Relaxed structures: Fm-3m YH2(111) on R-3m Sb2Te3(0001)

4 cells of YH2(111) on 3 of Sb2Te3(0001), with [1-10] along [10-10]; the film is strained by +1.0% and +1.0% in the plane and −0.2% along its normal. The learned potential PET-MAD placed the film on the substrate, for up to three pairs of terminations. DFT then relaxed up to 6 Å on each side of the interface, with the rest of the substrate held and the rest of the film rigid, and the same atoms of each slab alone.

The interface (32 H, 18 Sb, 27 Te and 16 Y atoms), relaxed in r2SCAN+rVV10:
93
Lattice="0 7.4168 0 -6.4231 -3.7084 0 0 0 53.76" pbc="T T F"
Te -4.277 0 6.52
Te -6.418 3.709 6.52
Te -2.136 3.709 6.52
Sb -4.278 -2.469 8.211
Sb -6.419 1.239 8.211
Sb -2.137 1.239 8.211
Te -6.421 -1.234 10.183
Te -2.139 -1.234 10.183
Te -4.28 2.474 10.183
Sb -4.282 0 12.151
Sb 0 0 12.151
Sb -2.141 3.708 12.151
Te -4.282 -2.472 13.852
Te -2.141 1.236 13.852
Te 0 4.944 13.852
Te -2.141 -1.236 16.881
Te -4.282 2.472 16.881
Te 0 2.472 16.881
Sb -4.282 0 18.582
Sb 0 0 18.582
Sb -2.141 3.708 18.582
Te -4.282 -2.472 20.556
Te -2.141 1.236 20.556
Te 0 4.944 20.556
Sb -2.141 -1.236 22.53
Sb -4.282 2.472 22.53
Sb 0 2.472 22.53
Te -4.282 0 24.231
Te 0 0 24.231
Te -2.141 3.708 24.231
Te -4.282 -2.472 27.26
Te -2.141 1.236 27.26
Te 0 4.944 27.26
Sb -2.141 -1.236 28.961
Sb -4.282 2.472 28.961
Sb 0 2.472 28.961
Te -4.295 0.039 30.967
Te -6.372 3.709 30.972
Te -2.171 3.664 30.973
Sb -4.26 -2.457 32.842
Sb -0.037 4.947 32.842
Sb -2.124 1.203 32.862
Te -4.294 2.468 34.413
Te -0.014 2.481 34.672
Te -2.179 -1.227 35.241
H -5.369 -3.1 36.925
H -5.362 0.639 36.923
H -2.179 2.484 36.925
Y -4.317 -1.235 37.445
Y -1.093 0.643 37.441
Y -1.079 4.328 37.439
Y -4.303 2.48 37.501
H -3.254 0.662 38.155
H -6.402 2.482 38.151
H -0.024 2.481 38.168
H -3.252 4.298 38.156
H -2.16 -1.226 38.336
H -4.317 -1.227 39.661
H -1.08 0.638 39.657
H -4.302 2.479 39.702
H -1.086 4.319 39.657
Y -3.244 0.643 40.43
Y -6.421 2.481 40.429
Y -0.02 2.48 40.413
Y -3.242 4.313 40.431
H -5.378 -3.078 41.147
H -2.161 -1.231 41.145
H -5.378 0.618 41.148
H -2.154 2.478 41.147
H -3.232 0.626 42.651
H -0.02 2.481 42.651
H -3.232 4.335 42.651
H -0.02 6.189 42.651
Y -5.372 -3.085 43.386
Y -2.16 -1.231 43.386
Y -5.372 0.624 43.386
Y -2.16 2.478 43.386
H -4.301 -1.226 44.143
H -1.089 0.628 44.143
H -4.301 2.482 44.143
H -1.089 4.337 44.143
H -5.372 -3.078 45.684
H -2.161 -1.224 45.684
H -5.372 0.631 45.684
H -2.161 2.485 45.684
Y -4.298 -1.225 46.333
Y -1.086 0.629 46.333
Y -4.298 2.483 46.333
Y -1.086 4.337 46.333
H -3.221 0.636 47.247
H -0.009 2.49 47.247
H -3.221 4.344 47.247
H -0.009 6.199 47.247

The strained slab of Fm-3m YH2(111) alone (32 H and 16 Y atoms), relaxed in r2SCAN+rVV10:
48
Lattice="0 7.4168 0 -6.4231 -3.7084 0 0 0 24" pbc="T T F"
H -5.371 -3.082 6.694
H -2.16 -1.227 6.694
H -5.371 0.627 6.694
H -2.159 2.481 6.694
Y -4.301 -1.228 7.622
Y -1.089 0.627 7.622
Y -4.301 2.481 7.622
Y -1.089 4.335 7.622
H -3.23 0.627 8.223
H -0.018 2.482 8.223
H -3.23 4.336 8.223
H -0.018 6.19 8.223
H -4.3 -1.226 9.782
H -1.089 0.628 9.782
H -4.3 2.482 9.782
H -1.089 4.337 9.782
Y -3.229 0.629 10.506
Y -0.018 2.483 10.506
Y -3.229 4.338 10.506
Y -0.018 6.192 10.506
H -5.372 -3.082 11.268
H -2.16 -1.228 11.268
H -5.372 0.626 11.268
H -2.161 2.48 11.268
H -3.229 0.631 12.754
H -0.018 2.486 12.754
H -3.229 4.34 12.754
H -0.018 6.194 12.754
Y -5.37 -3.08 13.489
Y -2.158 -1.226 13.489
Y -5.37 0.628 13.489
Y -2.158 2.483 13.489
H -4.298 -1.221 14.246
H -1.087 0.633 14.246
H -4.298 2.487 14.246
H -1.087 4.342 14.246
H -5.37 -3.073 15.787
H -2.158 -1.219 15.787
H -5.37 0.635 15.787
H -2.158 2.49 15.787
Y -4.295 -1.22 16.436
Y -1.084 0.634 16.436
Y -4.295 2.488 16.436
Y -1.084 4.342 16.436
H -3.219 0.641 17.35
H -0.007 2.495 17.35
H -3.219 4.349 17.35
H -0.007 6.204 17.35
